Relaxed structures from a DFT study of Ti on Al's site at the 1/2⟨110⟩ edge dislocation in Al (Fm-3m)

They can include metastable forms and reference structures, such as a clean host or a free molecule. Learned potentials proposed many of the starting structures, and made any amorphous part.

The defect in the dipole's cell (Al743Ti), relaxed in PBEsol with the first 502 atoms held:
744
Lattice="44.2214 0 0 0.0733 27.8419 2.4589 0 0 9.8355" pbc="T T T"
Al 5.705 1.381 0.748
Al 17.616 1.38 0.744
Al 8.663 1.494 0.717
Al 11.652 1.538 0.703
Al 14.649 1.497 0.713
Al 41.128 0.952 0.814
Al 23.516 1.069 0.798
Al 44.054 1.094 0.795
Al 2.763 1.239 0.775
Al 20.571 1.227 0.774
Al 29.549 7.71 0.784
Al 32.38 7.662 0.786
Al 35.214 7.672 0.785
Al 38.047 7.735 0.78
Al 26.724 7.805 0.781
Al 40.875 7.838 0.775
Al 23.913 7.932 0.781
Al 43.688 7.966 0.775
Al 2.254 8.104 0.787
Al 21.132 8.079 0.795
Al 18.395 8.247 0.841
Al 4.997 8.258 0.827
Al 7.69 8.405 0.917
Al 15.707 8.394 0.939
Al 10.361 8.413 1.019
Al 13.035 8.398 1.031
Al 7.086 3.719 1.524
Al 16.238 3.718 1.517
Al 10.112 3.793 1.476
Al 13.195 3.79 1.47
Al 33.798 3.027 1.644
Al 27.994 3.139 1.628
Al 30.898 3.052 1.641
Al 36.697 3.073 1.636
Al 39.597 3.172 1.621
Al 25.085 3.265 1.61
Al 42.499 3.298 1.605
Al 1.188 3.435 1.587
Al 22.164 3.411 1.589
Al 4.118 3.578 1.564
Al 19.221 3.568 1.561
Al 39.405 10.11 1.591
Al 25.406 10.202 1.598
Al 42.198 10.234 1.595
Al 0.751 10.38 1.605
Al 22.637 10.352 1.61
Al 3.505 10.539 1.625
Al 19.889 10.521 1.634
Al 0.529 17.454 1.637
Al 3.306 17.599 1.646
Al 20.097 17.596 1.641
Al 6.101 17.719 1.649
Al 17.312 17.719 1.646
Al 8.904 17.8 1.65
Al 11.71 17.828 1.65
Al 14.514 17.8 1.649
Al 6.241 10.697 1.658
Al 17.155 10.689 1.668
Al 8.977 10.79 1.696
Al 11.7 10.8 1.716
Al 14.421 10.78 1.704
Al 11.655 6.036 2.095
Al 8.524 6.027 2.199
Al 14.783 6.018 2.173
Al 5.454 5.922 2.335
Al 17.883 5.912 2.322
Al 32.364 5.342 2.441
Al 29.497 5.393 2.436
Al 35.23 5.352 2.439
Al 38.097 5.42 2.431
Al 26.625 5.492 2.425
Al 40.967 5.527 2.42
Al 23.745 5.62 2.411
Al 43.842 5.652 2.407
Al 2.512 5.784 2.388
Al 20.845 5.761 2.386
Al 43.51 12.657 2.426
Al 2.047 12.819 2.445
Al 21.346 12.799 2.448
Al 1.468 26.739 2.443
Al 22.008 26.727 2.445
Al 4.394 26.88 2.424
Al 19.069 26.879 2.423
Al 7.321 27.003 2.404
Al 16.133 27.007 2.401
Al 4.802 12.976 2.467
Al 18.598 12.964 2.473
Al 7.563 13.094 2.491
Al 10.326 13.146 2.512
Al 13.083 13.143 2.515
Al 15.841 13.085 2.497
Al 1.818 19.867 2.466
Al 4.633 19.992 2.464
Al 18.784 19.995 2.46
Al 7.463 20.091 2.46
Al 10.297 20.148 2.455
Al 13.13 20.15 2.454
Al 15.961 20.096 2.456
Al 42.76 26.595 2.463
Al 22.045 1.147 3.245
Al 1.297 1.166 3.244
Al 4.233 1.311 3.221
Al 19.095 1.305 3.219
Al 7.181 1.444 3.191
Al 16.135 1.446 3.186
Al 10.153 1.526 3.166
Al 13.155 1.528 3.164
Al 30.964 7.679 3.245
Al 33.797 7.66 3.245
Al 36.631 7.697 3.241
Al 28.135 7.753 3.241
Al 39.463 7.782 3.236
Al 25.316 7.866 3.239
Al 42.284 7.9 3.233
Al 0.865 8.034 3.237
Al 22.517 8.003 3.244
Al 39.665 0.886 3.283
Al 24.986 0.992 3.268
Al 42.591 1.023 3.263
Al 3.632 8.179 3.261
Al 19.757 8.16 3.271
Al 6.349 8.34 3.325
Al 17.047 8.333 3.343
Al 0.611 15.098 3.266
Al 20.027 15.244 3.281
Al 3.373 15.255 3.282
Al 6.145 15.385 3.292
Al 17.263 15.379 3.293
Al 8.927 15.467 3.3
Al 11.709 15.494 3.305
Al 14.488 15.464 3.302
Al 0.233 22.114 3.297
Al 3.112 22.243 3.283
Al 20.329 22.245 3.282
Al 5.983 22.359 3.272
Al 8.851 22.444 3.263
Al 14.583 22.448 3.261
Al 17.453 22.364 3.269
Al 11.717 22.477 3.258
Al 9.027 8.428 3.433
Al 11.697 8.394 3.499
Al 14.37 8.41 3.452
Al 11.652 3.796 3.923
Al 2.65 3.506 4.036
Al 20.697 3.488 4.035
Al 17.735 3.647 4
Al 5.596 3.651 4.005
Al 8.59 3.769 3.958
Al 14.726 3.768 3.95
Al 35.247 3.042 4.1
Al 29.447 3.089 4.094
Al 38.147 3.118 4.088
Al 26.541 3.199 4.078
Al 41.047 3.233 4.072
Al 23.627 3.337 4.059
Al 43.952 3.366 4.055
Al 40.803 10.168 4.051
Al 24.019 10.274 4.062
Al 43.587 10.305 4.057
Al 21.261 10.434 4.079
Al 2.13 10.458 4.072
Al 4.874 10.62 4.099
Al 18.521 10.609 4.109
Al 15.787 10.747 4.146
Al 7.609 10.757 4.136
Al 1.915 17.529 4.102
Al 4.702 17.663 4.107
Al 18.706 17.662 4.103
Al 7.502 17.765 4.108
Al 10.307 17.821 4.109
Al 13.113 17.821 4.108
Al 15.914 17.766 4.107
Al 42.873 24.327 4.119
Al 1.567 24.467 4.101
Al 21.895 24.46 4.102
Al 4.472 24.598 4.084
Al 18.979 24.6 4.082
Al 7.372 24.71 4.068
Al 16.072 24.715 4.065
Al 10.271 24.779 4.057
Al 13.17 24.782 4.056
Al 10.341 10.801 4.169
Al 13.059 10.794 4.173
Al 10.096 6.039 4.586
Al 13.213 6.032 4.57
Al 6.968 5.985 4.738
Al 16.353 5.978 4.715
Al 19.376 5.836 4.822
Al 3.973 5.853 4.828
Al 11.724 27.094 4.846
Al 33.797 5.339 4.899
Al 28.062 5.438 4.89
Al 30.931 5.361 4.898
Al 36.663 5.38 4.894
Al 39.532 5.47 4.885
Al 25.187 5.554 4.878
Al 42.403 5.588 4.873
Al 1.063 5.718 4.858
Al 22.299 5.689 4.859
Al 42.129 12.58 4.878
Al 0.669 12.738 4.894
Al 22.72 12.714 4.894
Al 3.424 12.899 4.914
Al 19.973 12.884 4.919
Al 6.181 13.042 4.938
Al 17.221 13.032 4.944
Al 0.419 19.799 4.922
Al 3.223 19.931 4.925
Al 20.191 19.933 4.919
Al 6.047 20.046 4.921
Al 17.374 20.05 4.917
Al 8.88 20.126 4.916
Al 14.546 20.129 4.914
Al 11.713 20.156 4.913
Al 23.481 26.648 4.915
Al 44.226 26.667 4.911
Al 2.931 26.811 4.892
Al 20.538 26.804 4.893
Al 5.857 26.946 4.872
Al 17.601 26.947 4.871
Al 8.787 27.05 4.854
Al 14.664 27.054 4.852
Al 8.945 13.128 4.961
Al 14.462 13.121 4.967
Al 11.705 13.151 4.976
Al 8.663 1.494 5.635
Al 11.652 1.538 5.621
Al 14.649 1.497 5.631
Al 41.128 0.952 5.732
Al 23.516 1.069 5.716
Al 44.054 1.094 5.713
Al 2.763 1.239 5.692
Al 20.571 1.227 5.692
Al 5.705 1.381 5.666
Al 17.616 1.38 5.662
Al 29.549 7.71 5.702
Al 32.38 7.662 5.704
Al 35.214 7.672 5.702
Al 38.047 7.735 5.698
Al 26.724 7.805 5.698
Al 40.875 7.838 5.693
Al 23.913 7.932 5.698
Al 43.688 7.966 5.693
Al 2.254 8.104 5.704
Al 21.132 8.079 5.712
Al 4.997 8.258 5.745
Al 43.454 15.017 5.716
Al 1.99 15.178 5.734
Al 21.405 15.164 5.73
Al 4.758 15.325 5.746
Al 18.647 15.317 5.747
Al 1.674 22.179 5.749
Al 4.548 22.304 5.736
Al 18.89 22.308 5.734
Al 7.418 22.407 5.726
Al 16.018 22.412 5.723
Al 10.284 22.468 5.719
Al 13.15 22.47 5.718
Al 18.395 8.247 5.759
Al 7.69 8.405 5.835
Al 7.536 15.433 5.756
Al 15.876 15.428 5.757
Al 10.318 15.488 5.762
Al 13.099 15.486 5.763
Al 10.361 8.413 5.937
Al 13.035 8.397 5.948
Al 15.707 8.394 5.856
Al 7.086 3.719 6.442
Al 16.238 3.718 6.435
Al 10.112 3.792 6.393
Al 13.195 3.789 6.388
Al 27.994 3.139 6.546
Al 39.597 3.172 6.539
Al 25.085 3.265 6.528
Al 42.499 3.298 6.522
Al 1.188 3.435 6.505
Al 22.164 3.411 6.507
Al 4.118 3.578 6.481
Al 19.221 3.568 6.479
Al 39.405 10.11 6.509
Al 25.406 10.202 6.516
Al 42.198 10.234 6.512
Al 0.751 10.38 6.522
Al 22.637 10.352 6.528
Al 3.505 10.539 6.543
Al 20.435 24.532 6.55
Al 5.922 24.658 6.534
Al 17.525 24.662 6.532
Al 8.822 24.752 6.52
Al 11.72 24.79 6.514
Al 14.621 24.756 6.518
Al 33.798 3.027 6.561
Al 30.898 3.052 6.558
Al 36.697 3.073 6.554
Al 19.889 10.521 6.552
Al 6.241 10.697 6.576
Al 17.155 10.689 6.586
Al 8.977 10.79 6.614
Al 11.7 10.8 6.634
Al 14.421 10.78 6.622
Al 0.529 17.454 6.555
Al 3.306 17.599 6.564
Al 20.097 17.596 6.559
Al 6.101 17.719 6.567
Al 17.312 17.719 6.564
Al 8.904 17.8 6.567
Al 11.71 17.828 6.567
Al 14.514 17.8 6.566
Al 0.112 24.398 6.568
Al 3.02 24.534 6.551
Al 11.655 6.036 7.013
Al 8.525 6.027 7.116
Al 14.782 6.018 7.09
Al 17.883 5.912 7.24
Al 38.097 5.42 7.349
Al 26.625 5.492 7.343
Al 40.967 5.527 7.338
Al 23.745 5.62 7.328
Al 43.842 5.652 7.325
Al 2.512 5.784 7.306
Al 20.845 5.761 7.304
Al 5.454 5.922 7.253
Al 43.51 12.657 7.344
Al 4.394 26.88 7.342
Al 19.069 26.879 7.341
Al 7.321 27.003 7.321
Al 16.133 27.007 7.319
Al 10.255 27.081 7.307
Al 13.195 27.084 7.307
Al 32.364 5.342 7.358
Al 29.497 5.393 7.354
Al 35.23 5.352 7.356
Al 2.047 12.819 7.362
Al 21.346 12.799 7.365
Al 4.802 12.976 7.385
Al 18.598 12.964 7.391
Al 7.563 13.094 7.408
Al 10.326 13.146 7.43
Al 13.083 13.143 7.433
Al 15.841 13.085 7.415
Al 1.818 19.867 7.383
Al 4.633 19.992 7.382
Al 18.784 19.995 7.377
Al 7.463 20.091 7.377
Al 10.297 20.148 7.373
Al 13.13 20.15 7.372
Al 15.961 20.096 7.374
Al 42.76 26.595 7.38
Al 1.468 26.739 7.361
Al 22.008 26.727 7.363
Al 4.233 1.311 8.139
Al 19.095 1.305 8.136
Al 7.181 1.444 8.108
Al 16.135 1.446 8.104
Al 10.153 1.526 8.083
Al 13.154 1.528 8.081
Al 39.665 0.886 8.2
Al 24.986 0.992 8.185
Al 42.591 1.023 8.18
Al 22.045 1.147 8.163
Al 1.297 1.166 8.161
Al 30.964 7.68 8.162
Al 33.797 7.66 8.162
Al 36.631 7.697 8.159
Al 28.135 7.753 8.158
Al 39.463 7.782 8.153
Al 25.316 7.866 8.156
Al 42.284 7.9 8.15
Al 0.865 8.034 8.155
Al 22.518 8.003 8.161
Al 3.632 8.179 8.178
Al 19.757 8.159 8.188
Al 6.349 8.34 8.242
Al 0.611 15.098 8.184
Al 20.027 15.244 8.198
Al 3.373 15.255 8.199
Al 6.145 15.385 8.21
Al 17.263 15.379 8.211
Al 8.927 15.467 8.218
Al 11.709 15.494 8.223
Al 14.488 15.464 8.22
Al 0.233 22.114 8.215
Al 3.112 22.243 8.201
Al 20.329 22.245 8.2
Al 5.983 22.359 8.19
Al 8.851 22.444 8.18
Al 14.583 22.448 8.178
Al 17.453 22.364 8.187
Al 11.717 22.477 8.176
Al 17.047 8.334 8.26
Al 9.026 8.428 8.35
Al 11.697 8.394 8.416
Al 14.37 8.41 8.369
Al 11.652 3.796 8.841
Al 17.735 3.647 8.917
Al 5.597 3.651 8.922
Al 8.59 3.769 8.875
Al 14.726 3.768 8.867
Al 35.247 3.042 9.017
Al 29.447 3.089 9.011
Al 38.147 3.118 9.005
Al 26.541 3.199 8.996
Al 41.047 3.233 8.989
Al 23.627 3.337 8.976
Al 43.952 3.366 8.972
Al 2.649 3.506 8.953
Al 20.697 3.488 8.953
Al 40.803 10.168 8.969
Al 24.019 10.274 8.979
Al 43.587 10.305 8.975
Al 21.261 10.434 8.996
Al 2.13 10.458 8.99
Al 4.874 10.62 9.017
Al 18.522 10.609 9.026
Al 1.915 17.529 9.019
Al 4.702 17.663 9.024
Al 18.706 17.662 9.021
Al 7.502 17.765 9.025
Al 10.307 17.821 9.026
Al 13.113 17.821 9.025
Al 15.914 17.766 9.024
Al 42.874 24.327 9.037
Al 1.567 24.467 9.018
Al 21.895 24.46 9.019
Al 4.472 24.598 9.001
Al 18.979 24.6 8.999
Al 7.372 24.71 8.985
Al 16.072 24.715 8.983
Al 10.271 24.779 8.975
Al 13.17 24.782 8.974
Al 15.787 10.747 9.063
Al 7.609 10.757 9.053
Al 10.341 10.801 9.086
Al 13.059 10.794 9.09
Al 10.095 6.039 9.503
Al 13.213 6.032 9.488
Al 16.352 5.978 9.631
Al 19.376 5.836 9.739
Al 3.973 5.853 9.745
Al 6.968 5.985 9.654
Al 33.797 5.339 9.816
Al 28.062 5.438 9.807
Al 30.931 5.361 9.815
Al 36.663 5.38 9.811
Al 39.532 5.47 9.802
Al 25.187 5.554 9.795
Al 42.403 5.588 9.79
Al 1.063 5.718 9.775
Al 22.299 5.689 9.777
Al 42.129 12.58 9.795
Al 0.669 12.738 9.811
Al 22.72 12.714 9.812
Al 3.424 12.899 9.832
Al 19.973 12.884 9.837
Al 0.419 19.799 9.839
Al 3.223 19.932 9.842
Al 20.191 19.933 9.836
Al 6.047 20.046 9.838
Al 17.374 20.05 9.834
Al 8.88 20.126 9.833
Al 14.546 20.129 9.831
Al 11.713 20.156 9.83
Al 23.481 26.648 9.833
Al 44.226 26.667 9.828
Al 2.931 26.811 9.81
Al 20.538 26.804 9.81
Al 5.857 26.946 9.79
Al 17.601 26.948 9.788
Al 8.787 27.05 9.771
Al 11.724 27.094 9.764
Al 14.664 27.054 9.77
Al 6.181 13.042 9.855
Al 17.221 13.032 9.861
Al 8.945 13.128 9.878
Al 14.462 13.122 9.884
Al 11.705 13.151 9.893
Al 43.454 15.017 10.633
Al 21.405 15.164 10.648
Al 7.418 22.407 10.643
Al 16.018 22.412 10.64
Al 10.284 22.468 10.636
Al 13.15 22.47 10.635
Al 1.99 15.178 10.651
Al 4.758 15.325 10.664
Al 18.647 15.317 10.664
Al 7.536 15.433 10.673
Al 15.876 15.428 10.674
Al 10.318 15.488 10.68
Al 13.099 15.486 10.681
Al 1.674 22.179 10.666
Al 4.548 22.304 10.654
Al 18.89 22.308 10.651
Al 17.525 24.662 11.449
Al 8.822 24.751 11.437
Al 11.72 24.79 11.431
Al 14.621 24.756 11.435
Al 0.112 24.398 11.485
Al 3.02 24.534 11.468
Al 20.435 24.532 11.468
Al 5.922 24.658 11.452
Al 10.255 27.081 12.225
Al 13.195 27.084 12.224
Al 29.392 0.796 0.844
Al 38.202 0.825 0.835
Al 26.458 0.915 0.821
Al 32.33 0.72 0.855
Al 35.273 0.745 0.853
Al 36.514 17.027 1.546
Al 30.996 10.011 1.59
Al 33.794 9.991 1.589
Al 36.599 10.029 1.589
Al 28.198 10.087 1.591
Al 28.341 17.099 1.56
Al 39.251 17.139 1.589
Al 25.609 17.272 1.601
Al 41.995 17.297 1.618
Al 22.86 17.442 1.627
Al 35.124 19.398 2.235
Ti 32.443 19.499 2.18
Al 29.768 19.411 2.274
Al 37.789 19.424 2.343
Al 35.179 12.341 2.39
Al 29.634 12.385 2.394
Al 32.405 12.36 2.384
Al 37.966 12.393 2.4
Al 26.857 12.478 2.406
Al 40.744 12.509 2.411
Al 24.096 12.628 2.423
Al 27.097 19.537 2.387
Al 40.498 19.579 2.424
Al 24.363 19.716 2.442
Al 43.247 19.729 2.457
Al 21.591 19.866 2.458
Al 30.874 26.304 2.538
Al 33.898 26.281 2.548
Al 36.868 26.332 2.521
Al 27.919 26.409 2.501
Al 39.821 26.45 2.489
Al 24.959 26.566 2.469
Al 31.043 14.734 3.177
Al 33.79 14.712 3.171
Al 36.559 14.692 3.197
Al 28.275 14.762 3.206
Al 39.321 14.786 3.221
Al 25.523 14.903 3.231
Al 42.077 14.936 3.245
Al 33.8 0.724 3.314
Al 27.925 0.849 3.294
Al 30.863 0.752 3.31
Al 36.739 0.778 3.306
Al 22.778 15.079 3.259
Al 26.157 21.955 3.348
Al 41.555 21.979 3.326
Al 23.218 22.109 3.304
Al 38.579 21.844 3.401
Al 29.147 21.827 3.482
Al 35.526 21.784 3.572
Al 32.371 21.797 3.651
Al 32.434 17.113 3.915
Al 29.594 10.039 4.048
Al 32.394 9.993 4.046
Al 35.199 9.999 4.047
Al 38.004 10.061 4.047
Al 35.168 17.012 3.982
Al 29.69 17.051 3.996
Al 37.896 17.063 4.029
Al 26.962 17.169 4.044
Al 32.349 3.029 4.102
Al 26.799 10.137 4.052
Al 40.625 17.216 4.062
Al 24.232 17.357 4.073
Al 43.372 17.377 4.088
Al 21.479 17.522 4.094
Al 39.931 24.182 4.15
Al 24.835 24.304 4.128
Al 30.813 24.023 4.224
Al 36.96 24.071 4.202
Al 27.8 24.155 4.172
Al 33.92 24.013 4.251
Al 31.105 19.455 4.644
Al 33.794 19.463 4.62
Al 36.461 19.377 4.747
Al 31.018 12.346 4.842
Al 33.793 12.324 4.84
Al 28.433 19.446 4.798
Al 39.141 19.496 4.842
Al 28.242 12.42 4.859
Al 36.575 12.356 4.854
Al 39.358 12.445 4.866
Al 25.473 12.549 4.873
Al 25.735 19.63 4.874
Al 41.869 19.656 4.906
Al 22.981 19.794 4.914
Al 26.432 26.491 4.948
Al 41.294 26.522 4.935
Al 32.381 26.274 4.993
Al 35.39 26.303 5.001
Al 29.394 26.354 4.986
Al 38.351 26.391 4.97
Al 29.657 14.713 5.648
Al 32.416 14.668 5.62
Al 35.176 14.668 5.639
Al 26.455 0.916 5.739
Al 37.943 14.73 5.67
Al 26.896 14.824 5.679
Al 40.702 14.859 5.694
Al 24.149 14.992 5.706
Al 32.331 0.73 5.771
Al 35.272 0.742 5.77
Al 29.392 0.794 5.761
Al 38.204 0.825 5.755
Al 40.076 21.91 5.811
Al 24.685 22.034 5.778
Al 43.01 22.048 5.769
Al 21.773 22.179 5.752
Al 37.056 21.799 5.948
Al 27.656 21.883 5.876
Al 30.762 21.803 6.018
Al 33.932 21.79 6.067
Al 31.075 17.037 6.384
Al 33.79 17.019 6.379
Al 30.995 10.012 6.506
Al 33.795 9.991 6.506
Al 36.6 10.023 6.506
Al 28.196 10.082 6.509
Al 36.521 17.026 6.464
Al 28.337 17.1 6.481
Al 39.253 17.139 6.505
Al 25.607 17.27 6.519
Al 41.993 17.299 6.536
Al 22.863 17.442 6.545
Al 38.443 24.114 6.639
Al 26.32 24.223 6.611
Al 41.404 24.254 6.591
Al 23.364 24.384 6.572
Al 32.36 24.033 6.704
Al 35.437 24.03 6.693
Al 29.308 24.079 6.666
Al 32.448 19.417 7.11
Al 35.119 19.388 7.148
Al 29.778 19.406 7.194
Al 32.405 12.332 7.3
Al 35.183 12.331 7.309
Al 29.63 12.374 7.312
Al 37.967 12.393 7.318
Al 26.856 12.477 7.324
Al 40.745 12.507 7.331
Al 24.094 12.629 7.342
Al 37.79 19.425 7.256
Al 27.098 19.544 7.302
Al 40.493 19.579 7.342
Al 24.369 19.716 7.361
Al 43.248 19.728 7.374
Al 21.592 19.867 7.377
Al 36.869 26.332 7.45
Al 27.914 26.411 7.43
Al 39.821 26.451 7.411
Al 24.957 26.566 7.391
Al 30.886 26.309 7.454
Al 33.887 26.282 7.459
Al 31.038 14.68 8.088
Al 33.795 14.659 8.083
Al 36.555 14.693 8.112
Al 28.28 14.762 8.122
Al 39.32 14.789 8.14
Al 30.862 0.748 8.229
Al 33.801 0.722 8.232
Al 27.923 0.85 8.209
Al 36.739 0.777 8.221
Al 25.525 14.906 8.151
Al 42.076 14.938 8.163
Al 22.779 15.079 8.177
Al 41.551 21.98 8.241
Al 23.224 22.109 8.22
Al 38.569 21.838 8.332
Al 26.162 21.953 8.274
Al 29.274 21.802 8.436
Al 32.342 21.802 8.464
Al 35.418 21.757 8.498
Al 32.432 17.004 8.829
Al 29.715 17.049 8.902
Al 35.142 17.011 8.89
Al 37.882 17.069 8.944
Al 32.349 3.03 9.022
Al 29.595 10.044 8.967
Al 32.395 9.993 8.965
Al 35.198 10.003 8.966
Al 26.8 10.137 8.97
Al 38.003 10.061 8.966
Al 26.976 17.174 8.959
Al 40.618 17.219 8.983
Al 24.24 17.359 8.994
Al 43.37 17.377 9.004
Al 21.481 17.521 9.01
Al 24.836 24.304 9.047
Al 36.932 24.038 9.127
Al 27.821 24.123 9.096
Al 39.928 24.179 9.07
Al 30.847 24.036 9.16
Al 33.881 24.016 9.169
Al 31.11 19.394 9.603
Al 33.779 19.396 9.586
Al 36.464 19.379 9.648
Al 28.425 19.445 9.699
Al 33.79 12.332 9.764
Al 28.244 12.427 9.778
Al 31.02 12.354 9.766
Al 36.573 12.362 9.774
Al 39.356 12.446 9.783
Al 25.475 12.55 9.791
Al 39.138 19.496 9.773
Al 25.738 19.633 9.803
Al 41.869 19.654 9.818
Al 22.982 19.792 9.828
Al 29.402 26.346 9.899
Al 32.385 26.286 9.916
Al 35.376 26.291 9.913
Al 38.341 26.379 9.887
Al 26.44 26.481 9.864
Al 41.292 26.521 9.852
Al 29.663 14.725 10.57
Al 32.417 14.716 10.55
Al 35.169 14.68 10.562
Al 37.934 14.734 10.583
Al 26.905 14.828 10.593
Al 40.698 14.86 10.61
Al 24.153 14.994 10.621
Al 40.082 21.911 10.732
Al 24.681 22.036 10.698
Al 43.01 22.047 10.684
Al 21.773 22.178 10.667
Al 27.68 21.864 10.783
Al 37.005 21.781 10.871
Al 30.882 21.767 10.986
Al 33.862 21.766 10.997
Al 31.079 17.1 11.339
Al 33.782 17.085 11.333
Al 38.441 24.106 11.55
Al 26.318 24.219 11.523
Al 41.409 24.256 11.51
Al 23.361 24.385 11.49
Al 35.417 24.009 11.608
Al 29.327 24.051 11.574
Al 32.369 24.061 11.633
